Relaxed structures from a DFT study of these cases:
- Rh in place of one Sc atom 0.2 Å below the Al/Sc-terminated Al3Sc(111) surface
- Rh in place of one Sc atom 2.6 Å below the Al/Sc-terminated Al3Sc(111) surface
- Rh in place of one Sc atom 4.9 Å below the Al/Sc-terminated Al3Sc(111) surface

They can include metastable forms, forms that only their symmetry keeps from distorting, and reference structures, such as a clean host or a free molecule. Many lattices were held, and may come from another functional. Learned potentials proposed many of the starting structures, and made any amorphous part.

A slab (54 Al, 1 Rh and 17 Sc atoms), relaxed in rev-vdW-DF2 with the first 24 atoms held:
72
Lattice="10.0212 0 0 -5.0106 8.6786 0 0 0 25.3" pbc="T T F"
Sc 3.34 0 5.5
Al 8.351 0 5.5
Al 0.835 1.446 5.5
Al 5.846 1.446 5.5
Sc -1.67 2.893 5.5
Al 3.34 2.893 5.5
Al 0.835 4.339 5.5
Al 5.846 4.339 5.5
Al -1.67 5.786 5.5
Sc 3.34 5.786 5.5
Al -4.176 7.232 5.5
Al 0.835 7.232 5.5
Al 1.67 0 7.862
Sc 6.681 0 7.862
Al -0.835 1.446 7.862
Al 4.176 1.446 7.862
Sc 1.67 2.893 7.862
Al 6.681 2.893 7.862
Al -0.835 4.339 7.862
Al 4.175 4.339 7.862
Sc -3.34 5.786 7.862
Al 1.67 5.786 7.862
Al -0.835 7.232 7.862
Al 4.175 7.232 7.862
Sc 0.003 0.006 10.241
Al 5.019 0.005 10.239
Al 2.505 1.456 10.239
Al 7.521 1.454 10.235
Al 0.007 2.897 10.242
Sc 5.013 2.897 10.243
Al -2.503 4.343 10.236
Al 2.508 4.348 10.234
Sc 0.003 5.792 10.241
Al 5.013 5.79 10.237
Al -2.505 7.234 10.231
Al 2.505 7.241 10.243
Sc 3.34 0.001 12.607
Al 8.35 0.007 12.603
Al 0.835 1.449 12.608
Al 5.85 1.451 12.606
Sc -1.667 2.901 12.625
Al 3.341 2.9 12.607
Al 0.839 4.343 12.603
Al 5.845 4.338 12.616
Al -1.67 5.788 12.597
Sc 3.345 5.792 12.626
Al -4.175 7.235 12.596
Al 0.835 7.234 12.608
Al 4.16 1.423 14.945
Sc -3.32 5.824 14.923
Al 1.704 0.019 15.009
Al 9.159 1.488 15.016
Sc 1.652 2.901 14.959
Al 6.689 2.909 15.003
Al -0.851 4.335 15.016
Al 4.183 4.354 15.002
Al 1.717 5.784 15.015
Al 4.179 7.218 15.014
Al -0.839 7.273 15.011
Sc 1.684 8.667 14.958
Rh 4.933 2.766 16.874
Sc 0.007 0.04 17.288
Sc 0.03 5.814 17.289
Al 4.997 0.059 17.434
Al 2.559 1.468 17.434
Al -2.517 4.369 17.417
Al 5.037 5.788 17.414
Al 7.483 1.508 17.464
Al -0.039 2.926 17.501
Al 2.571 4.34 17.462
Al 2.551 7.214 17.497
Al -2.476 7.288 17.538

A slab (54 Al, 1 Rh and 17 Sc atoms), relaxed in rev-vdW-DF2 with the first 24 atoms held:
72
Lattice="10.0212 0 0 -5.0106 8.6786 0 0 0 25.3" pbc="T T F"
Sc 3.34 0 5.5
Al 8.351 0 5.5
Al 0.835 1.446 5.5
Al 5.846 1.446 5.5
Sc -1.67 2.893 5.5
Al 3.34 2.893 5.5
Al 0.835 4.339 5.5
Al 5.846 4.339 5.5
Al -1.67 5.786 5.5
Sc 3.34 5.786 5.5
Al -4.176 7.232 5.5
Al 0.835 7.232 5.5
Al 1.67 0 7.862
Sc 6.681 0 7.862
Al -0.835 1.446 7.862
Al 4.176 1.446 7.862
Sc 1.67 2.893 7.862
Al 6.681 2.893 7.862
Al -0.835 4.339 7.862
Al 4.175 4.339 7.862
Sc -3.34 5.786 7.862
Al 1.67 5.786 7.862
Al -0.835 7.232 7.862
Al 4.175 7.232 7.862
Sc 0 0.004 10.236
Al 5.017 0.005 10.238
Al 7.511 1.448 10.236
Al 2.506 1.455 10.238
Al 0.007 2.893 10.235
Sc 5.015 2.9 10.243
Al 2.509 4.336 10.236
Sc 0.003 5.788 10.236
Al -2.505 7.233 10.241
Al 2.502 7.238 10.235
Al 7.507 4.351 10.253
Al 5.025 5.785 10.252
Sc 3.353 0.022 12.602
Al 0.831 1.43 12.616
Al 5.84 1.472 12.629
Al 3.366 2.9 12.629
Sc 8.364 2.866 12.605
Al 0.819 4.348 12.62
Al 5.862 4.367 12.649
Al -1.668 5.778 12.591
Sc 3.311 5.783 12.605
Al 0.822 7.22 12.616
Al 5.837 7.232 12.588
Al 3.356 8.669 12.619
Rh -3.235 5.982 14.585
Sc 1.662 2.879 14.937
Sc 1.664 8.664 14.937
Al 4.136 1.377 15.017
Al 9.159 1.474 15.01
Al 6.68 2.97 14.996
Al -0.914 4.361 15.006
Al 4.244 4.377 14.996
Al 1.708 5.776 15.01
Al -0.887 7.197 14.998
Al 4.233 7.175 15.007
Al -3.345 8.618 14.997
Sc 9.992 0.029 17.318
Sc 4.979 2.84 17.312
Sc 0.039 5.775 17.318
Al -2.55 7.156 17.318
Al 2.504 1.407 17.437
Al -0.026 2.898 17.441
Al 7.476 4.376 17.361
Al 5.059 5.771 17.365
Al 2.522 7.21 17.441
Al -0.031 8.658 17.438
Al 7.505 1.461 17.458
Al 2.521 4.335 17.458

A slab (54 Al, 1 Rh and 17 Sc atoms), relaxed in rev-vdW-DF2 with the first 24 atoms held:
72
Lattice="10.0212 0 0 -5.0106 8.6786 0 0 0 25.3" pbc="T T F"
Sc 3.34 0 5.5
Al 8.351 0 5.5
Al 0.835 1.446 5.5
Al 5.846 1.446 5.5
Sc -1.67 2.893 5.5
Al 3.34 2.893 5.5
Al 0.835 4.339 5.5
Al 5.846 4.339 5.5
Al -1.67 5.786 5.5
Sc 3.34 5.786 5.5
Al -4.176 7.232 5.5
Al 0.835 7.232 5.5
Al 1.67 0 7.862
Sc 6.681 0 7.862
Al -0.835 1.446 7.862
Al 4.176 1.446 7.862
Sc 1.67 2.893 7.862
Al 6.681 2.893 7.862
Al -0.835 4.339 7.862
Al 4.175 4.339 7.862
Sc -3.34 5.786 7.862
Al 1.67 5.786 7.862
Al -0.835 7.232 7.862
Al 4.175 7.232 7.862
Al 5.019 0.002 10.236
Al 7.516 1.443 10.234
Al 2.5 1.452 10.237
Al 0.007 2.892 10.236
Sc 5.009 2.893 10.232
Al 2.502 4.338 10.234
Al 7.509 4.348 10.241
Sc -0.001 5.789 10.24
Al 2.505 7.239 10.236
Sc -5.005 8.675 10.245
Al 5.024 5.784 10.252
Al -2.508 7.229 10.252
Sc 3.356 0.034 12.594
Al 0.831 1.427 12.628
Al 5.845 1.459 12.612
Sc -1.659 2.878 12.607
Al 3.351 2.904 12.62
Al 5.833 4.328 12.571
Al 0.817 4.358 12.613
Al -1.686 5.795 12.607
Sc 3.315 5.792 12.605
Al 0.822 7.229 12.625
Al 3.369 8.672 12.621
Al -4.15 7.199 12.659
Rh 6.736 5.505 14.601
Sc 6.679 0.021 14.935
Sc 1.669 2.924 14.938
Al 4.148 1.42 15.008
Al -0.858 1.51 15.013
Al 6.688 2.93 14.993
Al -0.892 4.382 15.001
Al 4.232 4.401 14.991
Al 1.713 5.81 15.01
Al -0.914 7.222 14.995
Al 4.254 7.205 15.008
Al -3.334 8.629 15.003
Sc -0.021 0.064 17.319
Sc 4.986 2.876 17.304
Al -2.546 4.422 17.338
Sc 0.042 5.81 17.312
Al -2.536 7.2 17.331
Al 4.99 0.01 17.439
Al 2.503 1.458 17.438
Al -0.036 2.93 17.431
Al 5.067 5.799 17.363
Al 2.519 7.248 17.425
Al 7.514 1.502 17.458
Al 2.533 4.368 17.466

A slab (54 Al, 1 Rh and 17 Sc atoms), relaxed in rev-vdW-DF2 with the first 24 atoms held:
72
Lattice="10.0212 0 0 -5.0106 8.6786 0 0 0 25.3" pbc="T T F"
Sc 3.34 0 5.5
Al 8.351 0 5.5
Al 0.835 1.446 5.5
Al 5.846 1.446 5.5
Sc -1.67 2.893 5.5
Al 3.34 2.893 5.5
Al 0.835 4.339 5.5
Al 5.846 4.339 5.5
Al -1.67 5.786 5.5
Sc 3.34 5.786 5.5
Al -4.176 7.232 5.5
Al 0.835 7.232 5.5
Al 1.67 0 7.862
Sc 6.681 0 7.862
Al -0.835 1.446 7.862
Al 4.176 1.446 7.862
Sc 1.67 2.893 7.862
Al 6.681 2.893 7.862
Al -0.835 4.339 7.862
Al 4.175 4.339 7.862
Sc -3.34 5.786 7.862
Al 1.67 5.786 7.862
Al -0.835 7.232 7.862
Al 4.175 7.232 7.862
Sc 9.976 0.011 10.222
Al 7.479 1.449 10.247
Sc 5.03 2.943 10.218
Sc 0.012 5.761 10.213
Al 2.488 7.243 10.249
Al 4.963 0.001 10.288
Al 2.536 1.398 10.329
Al 0.012 2.889 10.251
Al 2.509 4.329 10.253
Al -2.508 4.362 10.251
Al 5.03 5.814 10.251
Al -2.475 7.279 10.291
Al 8.34 0.017 12.604
Al 5.731 1.406 12.597
Al 0.819 1.47 12.604
Al 3.327 2.917 12.601
Sc 8.325 2.903 12.603
Al 0.817 4.373 12.595
Al 5.831 4.352 12.606
Sc 3.349 5.809 12.605
Al -1.676 5.891 12.584
Al -4.088 7.314 12.6
Al 0.747 7.293 12.586
Rh 3.095 0.418 13.003
Sc 6.687 0.038 14.945
Sc 1.623 2.975 14.935
Al -0.891 7.335 14.885
Al 1.643 0.051 15.027
Al -0.874 1.514 14.991
Al 4.149 1.495 15.025
Al 6.675 2.925 14.982
Al -0.875 4.371 14.971
Al 4.135 4.402 14.99
Al 1.659 5.837 14.961
Sc 6.645 5.795 14.951
Al 4.144 7.249 14.991
Sc -0.041 5.853 17.231
Sc 9.978 0.055 17.282
Sc 4.98 2.954 17.281
Al 4.936 0.059 17.423
Al 2.469 1.495 17.48
Al 7.496 1.524 17.513
Al -0.058 2.961 17.481
Al -2.522 4.374 17.453
Al 2.478 4.421 17.507
Al 4.953 5.838 17.48
Al -2.529 7.329 17.464
Al 2.478 7.262 17.475
